Relaxed surfaces of CaZrB2O6 (R-3)

Miller indices refer to the conventional cell with roughly a = 4.9 Å, c = 16.1 Å. A slab's termination, or an adsorbate's site, needn't be the most stable one. Unless it was free, the lattice is the bulk crystal's, which may come from another functional.

A (01-12) slab (6 B, 3 Ca, 18 O and 3 Zr atoms), relaxed in r2SCAN:
30
Lattice="4.938 0 0 0 6.0825 0 0 0 26.2576" pbc="T T F"
O 1.153 5.214 7.847
B 4.769 5.155 8.142
O 3.937 0.182 8.293
O 4.142 3.973 8.51
Zr 2.512 5.094 9.315
Ca 4.887 2.006 9.411
O 1.925 3.196 10.079
O 0.975 0.064 10.377
O 3.643 5.703 11.057
B 2.47 2.69 11.249
B 0.064 5.603 11.252
O 3.839 2.658 11.388
O 1.667 2.198 12.244
O 0.553 4.962 12.371
Ca 2.469 0.069 13.129
Zr 0 3.111 13.129
O 4.385 1.259 13.887
O 3.271 4.024 14.013
O 1.099 3.563 14.87
B 4.874 0.618 15.005
B 2.468 3.531 15.008
O 1.295 0.518 15.201
O 3.963 0.075 15.88
O 3.013 3.026 16.178
Ca 0.051 4.215 16.847
Zr 2.426 1.127 16.943
O 0.796 2.248 17.748
O 1.001 6.039 17.965
B 0.169 1.067 18.116
O 3.785 1.007 18.411

A (10-14) slab (8 B, 4 Ca, 24 O and 4 Zr atoms), relaxed in r2SCAN:
40
Lattice="4.938 0 0 0 7.8346 0 0 0 25.6796" pbc="T T F"
O 1.027 3.574 7.735
O 4.48 7.259 7.711
B 0.079 0.479 8.293
O 1.482 0.702 8.323
O 3.691 4.168 8.298
Ca 2.545 6.366 8.39
B 0.117 4.29 8.456
Zr 2.485 2.475 8.625
O 4.239 1.432 9.012
O 0.615 5.155 9.428
O 1.924 2.695 10.538
O 3.291 6.613 10.668
Ca 4.897 1.559 11.337
Zr 0.025 5.535 11.346
O 1.113 7.325 11.328
B 2.495 3.653 11.381
O 3.859 3.731 11.421
B 2.483 7.412 11.448
O 1.689 4.464 12.122
O 3.038 0.485 12.313
O 4.369 5.847 13.367
O 0.78 1.868 13.558
B 4.924 6.755 14.232
Zr 2.444 0.797 14.333
O 3.548 2.602 14.258
B 4.912 2.679 14.299
Ca 2.51 4.773 14.343
O 1.356 6.842 14.352
O 4.116 7.554 15.011
O 0.545 3.638 15.141
O 1.854 1.177 16.252
O 3.168 4.9 16.668
Zr 4.922 3.857 17.055
B 2.352 2.043 17.224
Ca 4.862 7.801 17.29
O 3.716 2.164 17.382
O 0.987 5.63 17.357
B 2.39 5.853 17.386
O 1.442 2.758 17.945
O 2.927 6.908 17.969

A (10-17) slab (24 B, 12 Ca, 72 O and 12 Zr atoms), relaxed in r2SCAN:
120
Lattice="9.876 0 0 -2.469 11.3329 0 0 0 27.1848" pbc="T T F"
O 1.205 8.492 7.562
O -1.161 8.688 7.61
O 6.214 8.479 7.676
B 0.095 9.175 7.911
Ca 7.527 10.552 7.976
B 5.115 9.095 8.229
O 8.622 5.375 8.314
O 3.898 8.518 8.301
O 4.759 4.183 8.586
O 1.218 5.554 8.624
O 0.111 10.392 8.569
Zr 7.581 7.279 8.706
O 5.367 10.378 8.731
B -0.094 5.895 8.837
Zr 2.307 7.435 8.821
B 4.867 5.415 9.071
O 6.121 5.995 9.264
O 0.776 0.878 9.48
Ca 7.107 3.78 9.457
O 5.791 0.984 9.631
O 3.767 6.117 9.573
O -0.335 7.042 9.606
Ca 2.649 3.923 9.653
O 8.483 1.772 9.891
O 3.553 1.752 10.022
B -0.023 1.882 9.994
B 4.918 1.871 10.169
Zr 2.507 0.007 10.405
O 6.948 8.359 10.377
Zr 7.359 0.052 10.499
O 0.555 2.99 10.577
O 1.996 8.313 10.586
O 5.44 2.92 10.903
B 2.539 9.511 11.039
B 7.444 9.51 10.972
O -1.073 9.66 11.034
O 3.89 9.625 11.114
O 1.687 10.507 11.427
O 6.611 10.494 11.427
O 8.123 4.589 11.492
Ca 4.912 7.459 11.46
O 3.237 4.539 11.846
Ca 0.021 7.672 11.767
O 1.09 5.51 12.085
O 5.993 5.453 12.141
B 7.363 5.568 12.095
O 1.934 0.762 12.291
B 2.453 5.579 12.283
O 6.812 0.795 12.423
Zr -0.061 3.759 12.449
O 7.962 6.681 12.63
Zr 4.956 3.719 12.716
B 2.425 1.868 12.933
O 3.038 6.683 12.862
B 7.392 1.887 13.017
O 8.762 2.031 12.973
O 3.773 2.026 13.182
O 1.54 2.806 13.414
O 5.725 8.416 13.532
Ca -2.447 11.311 13.534
O 6.62 2.843 13.652
Ca 2.447 11.28 13.651
O 0.929 8.453 13.771
O -1.304 9.232 14.003
O 3.583 9.228 14.211
B 4.953 9.371 14.168
O -0.569 4.575 14.323
B 0.044 9.391 14.252
Zr 7.389 7.539 14.468
O 4.383 4.578 14.555
Zr 2.53 7.5 14.736
O 5.533 10.464 14.762
B 0.016 5.679 14.902
O 0.535 10.496 14.894
O 6.352 5.805 15.043
O 1.379 5.748 15.1
B 4.982 5.691 15.089
O -0.768 6.719 15.338
Ca 2.448 3.587 15.418
Ca 7.433 3.799 15.725
O 4.222 6.67 15.693
O 0.782 0.752 15.758
O 5.734 0.764 15.757
O 8.455 1.634 16.071
B -0.07 1.747 16.146
O 3.542 1.599 16.151
B 4.9 1.748 16.213
O 6.905 8.339 16.282
O 0.473 2.946 16.598
O 1.914 8.269 16.608
Zr 4.986 11.207 16.686
O 5.396 2.899 16.808
Zr -0.038 11.251 16.78
B 7.427 9.387 17.016
B 2.492 9.376 17.191
O -1.084 9.507 17.163
O 3.862 9.486 17.294
Ca -0.18 7.335 17.532
O 2.804 4.217 17.578
O 8.578 5.141 17.612
O 6.554 10.275 17.554
Ca 5.238 7.479 17.728
O 1.693 10.38 17.705
O 6.224 5.263 17.921
B 7.478 5.843 18.113
B 2.563 5.364 18.348
Zr 0.162 3.824 18.364
O 6.978 0.881 18.454
Zr 4.764 3.979 18.478
O 2.358 0.866 18.616
O 1.251 5.705 18.561
O 7.586 7.076 18.599
O 8.447 2.74 18.884
O 3.723 5.884 18.871
B 7.23 2.164 18.956
Ca 4.818 0.707 19.209
B 2.374 2.083 19.274
O 6.131 2.78 19.509
O 3.63 2.57 19.575
O 1.264 2.767 19.623

A (2-1-16) slab (12 B, 6 Ca, 36 O and 6 Zr atoms), relaxed in r2SCAN:
60
Lattice="7.8346 0 0 -3.1123 7.9665 0 0 0 25.7899" pbc="T T F"
O 2.931 2.692 7.867
O 2.154 5.362 8.047
B 2.331 1.455 8.079
O 3.066 0.331 8.288
O 0.967 1.581 8.293
O -0.673 4.207 8.45
Ca 4.849 3.711 8.621
Zr 1.279 3.657 8.775
O -2.195 5.938 8.993
B -0.967 5.434 9.1
B 2.746 5.765 9.2
O 2.761 7.053 9.655
O 5.045 1.772 9.981
O 3.21 4.692 9.986
O 0.04 5.91 9.96
Ca -2.9 7.93 9.956
Zr 0.865 7.899 10.024
O 1.095 3.055 10.714
O 2.223 0.938 10.801
B 5.79 2.252 11.036
B 2.094 2.229 11.22
O 5.691 3.606 11.329
O 6.629 1.421 11.73
Zr 3.932 4.607 12.048
Ca -0.064 4.729 12.042
O 5.072 6.359 11.954
O 2.98 2.746 12.131
O 1.098 7.652 12.142
O 2.156 5.563 12.457
B 2.024 6.886 12.799
B -2.024 6.888 12.99
O 0.956 0.244 13.333
O -1.098 6.121 13.648
Ca 3.176 1.078 13.748
Zr 7.015 1.2 13.742
O 0.132 3.061 13.659
O 2.762 7.415 13.836
O 4.318 4.386 14.06
O 5.256 2.201 14.461
B 1.019 3.578 14.57
B 5.157 3.555 14.754
O 0.889 4.869 14.989
O 2.017 2.752 15.076
O -0.098 1.115 15.803
O 5.902 4.035 15.809
Ca 2.9 5.844 15.834
Zr -0.865 5.874 15.766
O -0.04 7.863 15.83
O 5.074 6.721 16.135
B 0.367 0.043 16.59
B 4.079 0.373 16.69
O 2.195 7.835 16.796
Zr 1.834 2.15 17.014
Ca 6.098 2.096 17.169
O 3.786 1.6 17.34
O 2.145 4.226 17.497
O 0.046 5.476 17.502
O 0.958 0.445 17.743
B 0.782 4.352 17.711
O 0.182 3.115 17.922
